Relaxed surfaces of LaPrSn6 (P4/mmm)

Miller indices refer to the conventional cell with roughly a = 4.8 Å, c = 9.6 Å. A slab's termination, or an adsorbate's site, needn't be the most stable one. Unless it was free, the lattice is the bulk crystal's, which may come from another functional.

A (112) slab with H added as an adsorbate (1 H, 4 La, 4 Pr and 24 Sn atoms), relaxed in RPBE with the first 16 atoms held:
33
Lattice="6.8851 0 0 0 11.8606 0 0 0 24.0579" pbc="T T F"
Sn 0 1.946 6.555
Sn 1.616 4.786 6.562
Sn 5.269 4.786 6.562
Sn 3.443 7.946 6.565
Sn 1.778 10.788 6.561
Sn 5.107 10.788 6.561
La 0 7.829 6.735
Pr 3.443 1.909 6.829
Sn 1.638 2.923 9.329
Sn 5.247 2.923 9.329
Sn 0 5.759 9.282
Sn 1.801 8.873 9.275
Sn 5.084 8.873 9.275
Sn 3.443 11.713 9.326
La 3.443 5.843 9.46
Pr 0 11.788 9.506
La 0.011 3.924 12.096
Pr 3.408 9.82 12.096
Sn 1.68 0.939 12.198
Sn 3.449 3.935 12.234
Sn 1.807 6.816 12.207
Sn 5.11 6.834 12.228
Sn 0.002 9.853 12.217
Sn 5.291 0.855 12.297
La 3.446 1.901 14.814
Pr 0.093 7.85 14.79
Sn 5.292 10.85 14.939
Sn 0.007 1.722 14.991
Sn 5.094 4.943 14.955
Sn 1.922 4.965 14.974
Sn 3.543 7.699 14.959
Sn 1.711 10.817 15.054
H 1.15 9.422 16.26

A (112) slab with H added as an adsorbate (1 H, 4 La, 4 Pr and 24 Sn atoms), relaxed in RPBE with the first 16 atoms held:
33
Lattice="6.8851 0 0 0 11.8606 0 0 0 24.0579" pbc="T T F"
Sn 0 1.946 6.555
Sn 1.616 4.786 6.562
Sn 5.269 4.786 6.562
Sn 3.443 7.946 6.565
Sn 1.778 10.788 6.561
Sn 5.107 10.788 6.561
La 0 7.829 6.735
Pr 3.443 1.909 6.829
Sn 1.638 2.923 9.329
Sn 5.247 2.923 9.329
Sn 0 5.759 9.282
Sn 1.801 8.873 9.275
Sn 5.084 8.873 9.275
Sn 3.443 11.713 9.326
La 3.443 5.843 9.46
Pr 0 11.788 9.506
Pr 3.473 9.802 12.039
La 0 3.874 12.147
Sn 1.732 0.868 12.23
Sn 3.434 3.961 12.247
Sn 1.807 6.831 12.199
Sn 5.107 6.829 12.192
Sn 0.024 9.93 12.222
Sn 5.185 0.908 12.269
Pr 0.02 7.878 14.696
La 3.446 1.968 14.905
Sn 5.006 5.071 14.929
Sn 5.255 10.853 14.916
Sn 1.89 5.061 14.982
Sn 3.463 7.855 14.976
Sn 1.584 10.907 15.001
Sn 6.86 1.868 15.069
H 5.4 2.074 16.306

A (112) slab with H added as an adsorbate (1 H, 4 La, 4 Pr and 24 Sn atoms), relaxed in RPBE with the first 16 atoms held:
33
Lattice="6.8851 0 0 0 11.8606 0 0 0 24.0579" pbc="T T F"
Sn 0 1.946 6.555
Sn 1.616 4.786 6.562
Sn 5.269 4.786 6.562
Sn 3.443 7.946 6.565
Sn 1.778 10.788 6.561
Sn 5.107 10.788 6.561
La 0 7.829 6.735
Pr 3.443 1.909 6.829
Sn 1.638 2.923 9.329
Sn 5.247 2.923 9.329
Sn 0 5.759 9.282
Sn 1.801 8.873 9.275
Sn 5.084 8.873 9.275
Sn 3.443 11.713 9.326
La 3.443 5.843 9.46
Pr 0 11.788 9.506
La 0 3.868 12.071
Pr 3.443 9.795 12.051
Sn 1.796 6.831 12.205
Sn 5.089 6.831 12.205
Sn 0 9.875 12.221
Sn 1.657 0.862 12.298
Sn 5.228 0.862 12.298
Sn 3.443 4.004 12.332
Pr 0 7.848 14.739
La 3.443 1.947 14.882
Sn 3.443 7.668 14.947
Sn 0 1.739 15.008
Sn 1.657 4.889 15.023
Sn 5.228 4.889 15.023
Sn 1.694 10.798 14.978
Sn 5.191 10.798 14.978
H 3.443 4.114 15.919

A (112) slab with CO added as an adsorbate (1 C, 4 La, 1 O, 4 Pr and 24 Sn atoms), relaxed in RPBE with the first 16 atoms held:
34
Lattice="6.8851 0 0 0 11.8606 0 0 0 24.0579" pbc="T T F"
Sn 0 1.946 6.555
Sn 1.616 4.786 6.562
Sn 5.269 4.786 6.562
Sn 3.443 7.946 6.565
Sn 1.778 10.788 6.561
Sn 5.107 10.788 6.561
La 0 7.829 6.735
Pr 3.443 1.909 6.829
Sn 1.638 2.923 9.329
Sn 5.247 2.923 9.329
Sn 0 5.759 9.282
Sn 1.801 8.873 9.275
Sn 5.084 8.873 9.275
Sn 3.443 11.713 9.326
La 3.443 5.843 9.46
Pr 0 11.788 9.506
La 0.003 3.911 12.115
Pr 3.441 9.813 12.065
Sn 1.811 6.826 12.221
Sn 5.076 6.822 12.219
Sn 0 9.893 12.225
Sn 1.647 0.878 12.273
Sn 5.239 0.877 12.273
Sn 3.446 3.979 12.257
La 3.444 1.936 14.827
Pr 0.014 7.842 14.775
Sn 0 1.778 14.986
Sn 1.868 4.996 14.985
Sn 5.023 4.999 14.987
Sn 3.452 7.786 14.984
Sn 1.622 10.867 14.988
Sn 5.262 10.865 14.989
C 0.274 7.796 17.434
O 0.396 7.758 18.575

A (112) slab with CO added as an adsorbate (1 C, 4 La, 1 O, 4 Pr and 24 Sn atoms), relaxed in RPBE with the first 16 atoms held:
34
Lattice="6.8851 0 0 0 11.8606 0 0 0 24.0579" pbc="T T F"
Sn 0 1.946 6.555
Sn 1.616 4.786 6.562
Sn 5.269 4.786 6.562
Sn 3.443 7.946 6.565
Sn 1.778 10.788 6.561
Sn 5.107 10.788 6.561
La 0 7.829 6.735
Pr 3.443 1.909 6.829
Sn 1.638 2.923 9.329
Sn 5.247 2.923 9.329
Sn 0 5.759 9.282
Sn 1.801 8.873 9.275
Sn 5.084 8.873 9.275
Sn 3.443 11.713 9.326
La 3.443 5.843 9.46
Pr 0 11.788 9.506
La 0.002 3.9 12.11
Pr 3.441 9.825 12.066
Sn 1.803 6.828 12.215
Sn 5.083 6.824 12.215
Sn 6.882 9.885 12.216
Sn 1.637 0.882 12.278
Sn 5.246 0.875 12.277
Sn 3.445 3.964 12.261
Pr 6.883 7.848 14.728
La 3.4 1.888 14.887
Sn 6.861 1.782 14.981
Sn 1.871 5 14.981
Sn 5.018 4.987 14.977
Sn 3.441 7.789 14.991
Sn 1.614 10.836 14.982
Sn 5.274 10.85 15.003
C 2.506 1.468 17.437
O 2.135 1.263 18.506

A (112) slab (4 La, 4 Pr and 24 Sn atoms), relaxed in RPBE with the first 16 atoms held:
32
Lattice="6.8851 0 0 0 11.8606 0 0 0 24.0579" pbc="T T F"
Sn 0 1.946 6.555
Sn 1.616 4.786 6.562
Sn 5.269 4.786 6.562
Sn 3.443 7.946 6.565
Sn 1.778 10.788 6.561
Sn 5.107 10.788 6.561
La 0 7.829 6.735
Pr 3.443 1.909 6.829
Sn 1.638 2.923 9.329
Sn 5.247 2.923 9.329
Sn 0 5.759 9.282
Sn 1.801 8.873 9.275
Sn 5.084 8.873 9.275
Sn 3.443 11.713 9.326
La 3.443 5.843 9.46
Pr 0 11.788 9.506
La 0.001 3.905 12.112
Pr 3.442 9.823 12.062
Sn 3.444 3.967 12.243
Sn 1.801 6.831 12.206
Sn 5.085 6.831 12.207
Sn 0 9.88 12.205
Sn 1.643 0.882 12.265
Sn 5.242 0.883 12.265
Pr 0.003 7.849 14.715
La 3.442 1.93 14.811
Sn 0 1.775 14.981
Sn 1.868 5 14.972
Sn 5.02 5 14.972
Sn 3.445 7.792 14.986
Sn 1.62 10.857 14.98
Sn 5.263 10.856 14.98
